Relaxed structures: R-3m RbLaO2(0001) on Pnnm CaBr2(010)

12 cells of RbLaO2(0001) on 5 of CaBr2(010), with [1-100] along [100]; the film is strained by +2.3% and −3.0% in the plane and +0.4% along its normal. The learned potential PET-MAD placed the film on the substrate, for up to three pairs of terminations. DFT then relaxed up to 6 Å on each side of the interface, with the rest of the substrate held and the rest of the film rigid, and the same atoms of each slab alone.

The interface (60 Br, 30 Ca, 36 La, 72 O and 36 Rb atoms), relaxed in r2SCAN+rVV10:
234
Lattice="0 6.5956 0 -21.6654 0 0 0 0 56" pbc="T T F"
Br -21.659 4.556 7.207
Br -17.326 4.556 7.207
Br -12.993 4.556 7.207
Br -8.66 4.556 7.207
Br -4.327 4.556 7.207
Ca -19.494 3.348 8.518
Ca -15.161 3.348 8.518
Ca -10.828 3.348 8.518
Ca -6.495 3.348 8.518
Ca -2.162 3.348 8.518
Br -21.661 1.597 9.48
Br -17.328 1.597 9.48
Br -12.995 1.597 9.48
Br -8.662 1.597 9.48
Br -4.329 1.597 9.48
Br -19.497 4.977 10.847
Br -15.164 4.977 10.847
Br -10.831 4.977 10.847
Br -6.498 4.977 10.847
Br -2.165 4.977 10.847
Ca -17.331 6.592 11.873
Ca -12.998 6.592 11.873
Ca -8.665 6.592 11.873
Ca -4.332 6.592 11.873
Ca 0.001 6.592 11.873
Br -19.499 1.485 13.065
Br -15.166 1.485 13.065
Br -10.833 1.485 13.065
Br -6.5 1.485 13.065
Br -2.167 1.485 13.065
Br -17.332 4.783 14.114
Br -12.999 4.783 14.114
Br -8.666 4.783 14.114
Br -4.333 4.783 14.114
Br 0 4.783 14.114
Ca -19.499 3.298 15.314
Ca -15.166 3.298 15.314
Ca -10.833 3.298 15.314
Ca -6.5 3.298 15.314
Ca -2.167 3.298 15.314
Br -17.332 1.812 16.514
Br -12.999 1.812 16.514
Br -8.666 1.812 16.514
Br -4.333 1.812 16.514
Br 0 1.812 16.514
Br -19.499 5.11 17.563
Br -15.166 5.11 17.563
Br -10.833 5.11 17.563
Br -6.5 5.11 17.563
Br -2.167 5.11 17.563
Ca -17.332 0 18.762
Ca -12.999 0 18.762
Ca -8.666 0 18.762
Ca -4.333 0 18.762
Ca 0 0 18.762
Br -19.499 1.485 19.962
Br -15.166 1.485 19.962
Br -10.833 1.485 19.962
Br -6.5 1.485 19.962
Br -2.167 1.485 19.962
Br -17.332 4.783 21.011
Br -12.999 4.783 21.011
Br -8.666 4.783 21.011
Br -4.333 4.783 21.011
Br 0 4.783 21.011
Ca -19.494 3.283 22.197
Ca -15.165 3.283 22.195
Ca -10.837 3.283 22.197
Ca -6.502 3.282 22.194
Ca -2.164 3.282 22.193
Br -21.657 1.667 23.248
Br -8.675 1.667 23.247
Br -4.332 1.67 23.241
Br -17.325 1.666 23.262
Br -13.005 1.667 23.263
Br -19.477 4.814 24.648
Br -15.163 4.813 24.649
Br -10.849 4.814 24.647
Br -6.51 4.82 24.634
Br -2.151 4.822 24.629
Ca -21.638 6.584 25.526
Ca -17.313 6.585 25.547
Ca -13.012 6.584 25.548
Ca -8.688 6.584 25.527
Ca -4.331 6.58 25.514
Br -6.511 1.221 26.801
Br -2.15 1.206 26.812
Br -19.471 1.21 26.865
Br -15.162 1.174 26.934
Br -10.855 1.204 26.87
Rb -16.975 2.743 29.823
Rb -13.339 2.741 29.822
Rb -20.597 2.785 29.854
Rb -9.718 2.786 29.853
Rb -6.12 2.813 29.882
Rb -2.529 2.818 29.881
O -18.772 3.945 31.548
O -15.157 3.936 31.536
O -11.542 3.945 31.547
O -7.931 3.962 31.571
O -4.325 3.969 31.582
O -0.717 3.962 31.572
O -20.578 0.884 31.738
O -16.964 0.873 31.727
O -13.35 0.873 31.727
O -9.736 0.884 31.737
O -6.128 0.892 31.752
O -2.521 0.893 31.751
La -20.57 5.234 32.685
La -16.961 5.224 32.668
La -13.354 5.223 32.667
La -9.744 5.234 32.685
La -6.131 5.243 32.701
La -2.518 5.243 32.701
La -18.766 1.898 32.941
La -15.157 1.894 32.934
La -11.548 1.897 32.941
La -7.938 1.905 32.956
La -4.324 1.909 32.963
La -0.711 1.905 32.956
O -18.763 6.24 33.969
O -15.157 6.234 33.962
O -11.551 6.24 33.969
O -7.941 6.249 33.985
O -0.708 6.249 33.985
O -4.324 6.253 33.993
O -20.568 3.082 34.065
O -16.96 3.076 34.055
O -13.354 3.076 34.055
O -9.746 3.082 34.065
O -6.133 3.087 34.075
O -2.516 3.087 34.074
Rb -20.574 0.832 36.068
Rb -16.963 0.832 36.068
Rb -13.352 0.832 36.068
Rb -9.741 0.832 36.068
Rb -6.13 0.832 36.068
Rb -2.519 0.832 36.068
Rb -18.768 4.13 36.068
Rb -15.157 4.13 36.068
Rb -11.547 4.13 36.068
Rb -7.936 4.13 36.068
Rb -4.325 4.13 36.068
Rb -0.714 4.13 36.068
O -18.769 1.924 38.126
O -15.158 1.924 38.126
O -11.547 1.924 38.126
O -7.936 1.924 38.126
O -4.325 1.924 38.126
O -0.714 1.924 38.126
O -20.574 5.221 38.126
O -16.963 5.221 38.126
O -13.352 5.221 38.126
O -9.742 5.221 38.126
O -6.131 5.221 38.126
O -2.52 5.221 38.126
La -20.575 3.03 39.326
La -16.964 3.03 39.326
La -13.353 3.03 39.326
La -9.742 3.03 39.326
La -6.131 3.03 39.326
La -2.52 3.03 39.326
La -18.769 6.328 39.326
La -15.158 6.328 39.326
La -11.547 6.328 39.326
La -7.936 6.328 39.326
La -4.325 6.328 39.326
La -0.715 6.328 39.326
O -20.575 0.839 40.526
O -16.964 0.839 40.526
O -13.353 0.839 40.526
O -9.742 0.839 40.526
O -6.131 0.839 40.526
O -2.52 0.839 40.526
O -18.769 4.137 40.526
O -15.158 4.137 40.526
O -11.547 4.137 40.526
O -7.936 4.137 40.526
O -4.325 4.137 40.526
O -0.715 4.137 40.526
Rb -18.768 1.931 42.584
Rb -15.157 1.931 42.584
Rb -11.547 1.931 42.584
Rb -7.936 1.931 42.584
Rb -4.325 1.931 42.584
Rb -0.714 1.931 42.584
Rb -20.574 5.229 42.584
Rb -16.963 5.229 42.584
Rb -13.352 5.229 42.584
Rb -9.741 5.229 42.584
Rb -6.13 5.229 42.584
Rb -2.519 5.229 42.584
O -20.581 2.996 44.557
O -16.97 2.996 44.557
O -13.36 2.996 44.557
O -9.749 2.996 44.557
O -6.138 2.996 44.557
O -2.527 2.996 44.557
O -18.776 6.411 44.638
O -15.165 6.411 44.638
O -11.554 6.411 44.638
O -7.943 6.411 44.638
O -4.332 6.411 44.638
O -0.721 6.411 44.638
La -18.779 4.162 45.7
La -15.168 4.162 45.7
La -11.557 4.162 45.7
La -7.946 4.162 45.7
La -4.335 4.162 45.7
La -0.724 4.162 45.7
La -20.584 0.832 45.951
La -16.973 0.832 45.951
La -13.362 0.832 45.951
La -9.752 0.832 45.951
La -6.141 0.832 45.951
La -2.53 0.832 45.951
O -20.582 5.191 46.89
O -16.971 5.191 46.89
O -13.36 5.191 46.89
O -9.749 5.191 46.89
O -6.138 5.191 46.89
O -2.527 5.191 46.89
O -18.777 2.092 47.061
O -15.166 2.092 47.061
O -11.555 2.092 47.061
O -7.944 2.092 47.061
O -4.333 2.092 47.061
O -0.722 2.092 47.061
Rb -20.582 3.291 48.834
Rb -16.971 3.291 48.834
Rb -13.36 3.291 48.834
Rb -9.749 3.291 48.834
Rb -6.138 3.291 48.834
Rb -2.527 3.291 48.834

The strained slab of R-3m RbLaO2(0001) alone (36 La, 72 O and 36 Rb atoms), relaxed in r2SCAN+rVV10:
144
Lattice="0 6.5956 0 -21.6654 0 0 0 0 33.6" pbc="T T F"
Rb -20.575 2.776 7.345
Rb -16.963 2.778 7.345
Rb -13.352 2.777 7.346
Rb -9.742 2.775 7.346
Rb -6.131 2.778 7.345
Rb -2.519 2.776 7.346
O -18.769 3.944 9.012
O -15.158 3.944 9.012
O -11.547 3.943 9.012
O -7.936 3.944 9.012
O -4.325 3.944 9.012
O -0.714 3.944 9.012
O -20.575 0.882 9.205
O -16.963 0.882 9.204
O -13.353 0.882 9.205
O -9.742 0.882 9.205
O -6.131 0.882 9.205
O -2.52 0.882 9.205
La -20.575 5.231 10.158
La -16.964 5.231 10.159
La -13.353 5.231 10.159
La -9.742 5.231 10.158
La -6.131 5.231 10.159
La -2.52 5.231 10.159
La -18.769 1.898 10.427
La -15.158 1.898 10.427
La -11.547 1.898 10.427
La -7.936 1.898 10.427
La -4.325 1.898 10.427
La -0.715 1.898 10.427
O -18.769 6.24 11.444
O -15.158 6.24 11.444
O -11.547 6.24 11.444
O -7.936 6.24 11.444
O -4.326 6.24 11.444
O -0.715 6.24 11.444
O -20.574 3.09 11.528
O -16.964 3.09 11.527
O -13.353 3.09 11.528
O -9.742 3.09 11.528
O -6.131 3.09 11.528
O -2.52 3.09 11.528
Rb -20.575 0.836 13.543
Rb -16.964 0.836 13.543
Rb -13.353 0.836 13.543
Rb -9.742 0.836 13.543
Rb -6.131 0.836 13.543
Rb -2.52 0.836 13.543
Rb -18.769 4.134 13.543
Rb -15.159 4.134 13.543
Rb -11.548 4.134 13.543
Rb -7.937 4.134 13.543
Rb -4.326 4.134 13.543
Rb -0.715 4.134 13.543
O -18.77 1.927 15.6
O -15.159 1.927 15.6
O -11.548 1.927 15.6
O -7.937 1.927 15.6
O -4.326 1.927 15.6
O -0.715 1.927 15.6
O -20.575 5.225 15.6
O -16.964 5.225 15.6
O -13.354 5.225 15.6
O -9.743 5.225 15.6
O -6.132 5.225 15.6
O -2.521 5.225 15.6
La -20.576 3.034 16.8
La -16.965 3.034 16.8
La -13.354 3.034 16.8
La -9.743 3.034 16.8
La -6.132 3.034 16.8
La -2.521 3.034 16.8
La -18.77 6.332 16.8
La -15.159 6.332 16.8
La -11.548 6.332 16.8
La -7.937 6.332 16.8
La -4.327 6.332 16.8
La -0.716 6.332 16.8
O -20.576 0.843 18
O -16.965 0.843 18
O -13.354 0.843 18
O -9.743 0.843 18
O -6.132 0.843 18
O -2.521 0.843 18
O -18.77 4.141 18
O -15.159 4.141 18
O -11.548 4.141 18
O -7.937 4.141 18
O -4.327 4.141 18
O -0.716 4.141 18
Rb -18.769 1.935 20.059
Rb -15.159 1.935 20.059
Rb -11.548 1.935 20.059
Rb -7.937 1.935 20.059
Rb -4.326 1.935 20.059
Rb -0.715 1.935 20.059
Rb -20.575 5.233 20.059
Rb -16.964 5.233 20.059
Rb -13.353 5.233 20.059
Rb -9.742 5.233 20.059
Rb -6.131 5.233 20.059
Rb -2.52 5.233 20.059
O -20.582 3 22.032
O -16.971 3 22.032
O -13.361 3 22.032
O -9.75 3 22.032
O -6.139 3 22.032
O -2.528 3 22.032
O -18.776 6.415 22.113
O -15.166 6.415 22.113
O -11.555 6.415 22.113
O -7.944 6.415 22.113
O -4.333 6.415 22.113
O -0.722 6.415 22.113
La -18.78 4.166 23.174
La -15.169 4.166 23.174
La -11.558 4.166 23.174
La -7.947 4.166 23.174
La -4.336 4.166 23.174
La -0.725 4.166 23.174
La -20.585 0.836 23.426
La -16.974 0.836 23.426
La -13.363 0.836 23.426
La -9.752 0.836 23.426
La -6.142 0.836 23.426
La -2.531 0.836 23.426
O -20.583 5.195 24.364
O -16.972 5.195 24.364
O -13.361 5.195 24.364
O -9.75 5.195 24.364
O -6.139 5.195 24.364
O -2.528 5.195 24.364
O -18.778 2.096 24.535
O -15.167 2.096 24.535
O -11.556 2.096 24.535
O -7.945 2.096 24.535
O -4.334 2.096 24.535
O -0.723 2.096 24.535
Rb -20.583 3.295 26.308
Rb -16.972 3.295 26.308
Rb -13.361 3.295 26.308
Rb -9.75 3.295 26.308
Rb -6.139 3.295 26.308
Rb -2.528 3.295 26.308
